Relaxed surfaces of SSeRb4 (P4/mmm)

Miller indices refer to the conventional cell with roughly a = 5.5 Å, c = 7.8 Å. A slab's termination, or an adsorbate's site, needn't be the most stable one. Unless it was free, the lattice is the bulk crystal's, which may come from another functional.

A (101) slab (12 Rb, 3 S and 3 Se atoms), relaxed in r2SCAN+rVV10:
18
Lattice="5.5559 0 0 0 9.6371 0 0 0 27.3131" pbc="T T F"
Rb 2.778 4.904 8.007
Rb 0 9.567 7.984
Se 2.778 1.623 9.072
S 0 6.429 9.147
Rb 2.778 8.004 10.246
Rb 0 3.264 10.289
Rb 2.778 1.674 12.538
Rb 0 6.389 12.503
S 0 3.231 13.657
Se 2.778 8.049 13.657
Rb 0 0.073 14.81
Rb 2.778 4.788 14.775
Rb 0 3.198 17.024
Rb 2.778 8.095 17.067
S 0 0.033 18.166
Se 2.778 4.838 18.241
Rb 2.778 1.558 19.306
Rb 0 6.532 19.329

A (201) slab (20 Rb, 5 S and 5 Se atoms), relaxed in r2SCAN+rVV10 with the first 10 atoms held:
30
Lattice="5.5559 0 0 0 16.6999 0 0 0 28.9986" pbc="T T F"
Se 2.778 10.214 12.516
Rb 2.778 3.773 13.189
Rb 0 12.123 13.189
S 0 5.577 13.826
Rb 2.778 7.382 14.462
Rb 0 15.731 14.462
Se 2.778 0.94 15.136
Rb 0 2.849 15.809
Rb 2.778 11.199 15.809
S 0 13.003 16.446
Rb 2.778 5.437 7.945
S 0 7.178 8.821
Rb 0 0.769 9.222
Rb 2.778 8.894 9.226
Se 2.778 2.637 9.879
Rb 2.778 13.145 10.603
Rb 0 4.518 10.655
S 0 14.82 11.249
Rb 0 8.263 11.907
Rb 2.778 16.647 11.899
Rb 0 6.47 17.039
Rb 2.778 14.838 17.045
Se 2.778 8.382 17.765
Rb 2.778 2.073 18.343
Rb 0 10.193 18.352
S 0 3.857 19.023
Rb 0 14.232 19.697
Rb 2.778 5.583 19.758
Se 2.778 16.02 20.229
Rb 0 1.206 21.014

A (100) slab (24 Rb, 6 S and 6 Se atoms), relaxed in r2SCAN+rVV10:
36
Lattice="5.5559 0 0 0 15.7486 0 0 0 32.5677" pbc="T T F"
Rb 0 1.967 8.081
Rb 0 5.907 8.081
Se 2.778 3.937 8.231
Rb 2.778 9.572 10.595
Rb 2.778 14.051 10.595
S 0 0.06 10.823
S 0 7.814 10.823
Rb 2.778 1.98 10.939
Rb 2.778 5.894 10.939
Se 2.778 11.811 13.224
Rb 0 9.79 13.454
Rb 0 13.833 13.454
Rb 0 1.94 13.61
Rb 0 5.934 13.61
Se 2.778 3.937 13.753
Rb 2.778 9.778 16.108
Rb 2.778 13.845 16.108
S 0 0 16.284
S 0 7.874 16.284
Rb 2.778 1.904 16.459
Rb 2.778 5.971 16.459
Se 2.778 11.811 18.815
Rb 0 9.815 18.958
Rb 0 13.808 18.958
Rb 0 1.915 19.114
Rb 0 5.959 19.114
Se 2.778 3.937 19.344
Rb 2.778 9.855 21.629
Rb 2.778 13.768 21.629
S 0 7.934 21.745
S 0 15.689 21.745
Rb 2.778 1.698 21.973
Rb 2.778 6.177 21.973
Se 2.778 11.811 24.336
Rb 0 9.842 24.486
Rb 0 13.781 24.486

A (112) slab (20 Rb, 5 S and 5 Se atoms), relaxed in r2SCAN+rVV10:
30
Lattice="7.8572 0 0 0 11.1239 0 0 0 27.1022" pbc="T T F"
Rb 2.064 5.635 8.028
Rb 5.794 5.635 8.028
Rb 2.105 11.065 7.984
Rb 5.752 11.065 7.984
Se 3.929 2.803 8.114
S 3.929 8.335 8.237
Se 0 0.019 10.705
S 0 5.567 10.708
Rb 1.952 2.839 10.834
Rb 5.906 2.839 10.834
Rb 1.931 8.308 10.805
Rb 5.926 8.308 10.805
Rb 1.963 5.53 13.517
Rb 5.894 5.53 13.517
Rb 1.963 0.068 13.586
Rb 5.894 0.068 13.586
S 3.929 2.799 13.551
Se 3.929 8.361 13.551
Rb 1.952 2.759 16.268
Rb 5.906 2.759 16.268
Rb 1.931 8.414 16.297
Rb 5.926 8.414 16.297
S 0 0.031 16.395
Se 0 5.58 16.397
S 3.929 8.387 18.865
Se 3.929 2.795 18.988
Rb 2.105 5.657 19.118
Rb 5.752 5.657 19.118
Rb 2.064 11.087 19.075
Rb 5.794 11.087 19.075

A (100) slab (24 Rb, 6 S and 6 Se atoms), relaxed in r2SCAN+rVV10:
36
Lattice="5.5559 0 0 0 15.7486 0 0 0 32.5677" pbc="T T F"
Rb 2.778 6.015 8.023
Rb 2.778 9.733 8.023
S 0 7.874 8.296
Rb 0 2.089 10.681
Rb 0 13.66 10.681
Se 2.778 3.956 10.767
Se 2.778 11.793 10.767
Rb 0 5.985 10.912
Rb 0 9.763 10.912
S 0 0 13.319
Rb 2.778 1.908 13.475
Rb 2.778 13.84 13.475
Rb 2.778 5.98 13.566
Rb 2.778 9.768 13.566
S 0 7.874 13.701
Rb 0 1.92 16.168
Rb 0 13.828 16.168
Se 2.778 3.937 16.284
Se 2.778 11.811 16.284
Rb 0 5.954 16.4
Rb 0 9.795 16.4
S 0 0 18.867
Rb 2.778 1.894 19.002
Rb 2.778 13.855 19.002
Rb 2.778 5.966 19.093
Rb 2.778 9.783 19.093
S 0 7.874 19.249
Rb 0 1.889 21.655
Rb 0 13.859 21.655
Se 2.778 3.919 21.801
Se 2.778 11.83 21.801
Rb 0 5.786 21.887
Rb 0 9.963 21.887
S 0 0 24.272
Rb 2.778 1.859 24.545
Rb 2.778 13.89 24.545

A (001) slab (8 Rb, 2 S and 2 Se atoms), relaxed in r2SCAN+rVV10 with the first 4 atoms held:
12
Lattice="5.5559 0 0 0 5.5559 0 0 0 31.6486" pbc="T T F"
Se 2.778 2.778 13.8
Rb 2.778 0 15.824
Rb 0 2.778 15.824
S 0 0 17.737
Rb 2.778 0 8.325
S 0 0 9.862
Rb 0 2.778 11.587
Rb 2.778 0 11.931
Rb 0 2.778 19.534
Rb 2.778 0 19.774
Se 2.778 2.778 21.666
Rb 0 2.778 23.321

A (001) slab (16 Rb, 4 S and 4 Se atoms), relaxed in r2SCAN+rVV10:
24
Lattice="7.8572 0 0 0 7.8572 0 0 0 31.6486" pbc="T T F"
S 0 0 8.695
Rb 1.952 1.952 9.905
Rb 5.905 1.952 9.905
Rb 1.952 5.905 9.905
Rb 5.905 5.905 9.905
Se 3.929 0 11.903
Se 0 3.929 11.903
Rb 1.95 1.95 13.918
Rb 5.907 1.95 13.918
Rb 1.95 5.907 13.918
Rb 5.907 5.907 13.918
S 3.929 3.929 15.794
S 0 0 15.855
Rb 1.978 1.978 17.73
Rb 5.879 1.978 17.73
Rb 1.978 5.879 17.73
Rb 5.879 5.879 17.73
Se 3.929 0 19.746
Se 0 3.929 19.746
Rb 1.977 1.977 21.743
Rb 5.88 1.977 21.743
Rb 1.977 5.88 21.743
Rb 5.88 5.88 21.743
S 3.929 3.929 22.954

A (101) slab (20 Rb, 5 S and 5 Se atoms), relaxed in r2SCAN+rVV10 with the first 10 atoms held:
30
Lattice="5.5559 0 0 0 9.6371 0 0 0 36.3924" pbc="T T F"
Rb 0 0.066 14.823
Rb 2.778 4.794 14.759
Rb 0 3.193 17.029
Rb 2.778 8.102 17.093
S 0 0.028 18.196
Se 2.778 4.846 18.196
Rb 2.778 1.591 19.299
Rb 0 6.5 19.363
Rb 2.778 4.899 21.633
Rb 0 9.627 21.569
Rb 2.778 4.906 8.02
Rb 0 9.567 7.997
Se 2.778 1.625 9.084
S 0 6.43 9.162
Rb 0 3.264 10.3
Rb 2.778 8.007 10.262
Rb 2.778 1.674 12.546
Rb 0 6.39 12.516
S 0 3.224 13.666
Se 2.778 8.056 13.672
Se 2.778 1.637 22.721
S 0 6.469 22.727
Rb 2.778 8.019 23.847
Rb 0 3.303 23.876
Rb 2.778 1.686 26.131
Rb 0 6.429 26.092
S 0 3.263 27.23
Se 2.778 8.068 27.309
Rb 0 0.126 28.396
Rb 2.778 4.787 28.372
